Relaxed point defects in Ti9C6Sb2 (C2/m)

Each is one defect in a periodic cell, named by the atoms that it adds and removes. Nearby atoms may have rearranged, and its site needn't be the most stable one. Unless it was free, the lattice is the bulk crystal's, which may come from another functional.

One interstitial He atom (C18HeSb6Ti27, net moment 2.1 μB), relaxed in r2SCAN with the lattice free:
52
Lattice="8.0462 4.6472 -0.0378 -0.0001 9.2942 0.0001 -1.7373 -0.0001 9.2812" pbc="T T T"
Ti 2.657 1.555 0.024
Ti 5.325 3.098 -0.008
Ti 2.657 4.64 0.024
Ti 8.016 4.646 -0.002
Ti 5.329 6.202 0.01
Ti 2.661 7.745 0.043
Ti 8.016 7.745 -0.002
Ti 5.329 9.287 0.011
Ti 8.016 10.843 -0.002
C 0.881 1.563 1.289
C 3.538 3.098 1.265
C 0.881 4.632 1.289
C 6.238 4.634 1.298
C 3.552 6.192 1.343
C 0.858 7.745 1.332
C 6.236 7.745 1.332
C 3.552 9.297 1.343
C 6.238 10.856 1.298
Ti 4.458 4.622 2.34
Ti 7.152 6.179 2.329
Ti 7.152 9.31 2.329
Ti 4.458 10.867 2.34
Ti 7.13 12.392 2.34
Ti 1.769 3.098 2.407
Ti 1.745 6.188 2.362
Ti 4.453 7.745 2.421
Ti 1.745 9.301 2.362
Sb 5.487 5.982 4.631
Sb 2.444 7.745 4.649
Sb 5.487 9.507 4.631
He 7.147 12.392 4.639
Sb 0.761 1.335 4.685
Sb 3.805 3.098 4.666
Sb 0.761 4.86 4.685
Ti 1.796 3.098 6.895
Ti 4.48 7.745 6.908
Ti -0.903 1.532 6.987
Ti -0.903 4.663 6.987
Ti 4.504 4.654 6.954
Ti 1.791 6.22 6.976
Ti -0.881 7.745 6.976
Ti 1.791 9.269 6.976
Ti 4.504 10.835 6.954
C 0.013 3.098 7.984
C 2.696 4.65 7.973
C 0.011 6.208 8.018
C 5.367 6.21 8.026
C 0.011 9.281 8.018
C 5.367 9.279 8.026
C 2.696 10.839 7.973
C 5.391 12.392 7.984
C 2.711 7.745 8.05
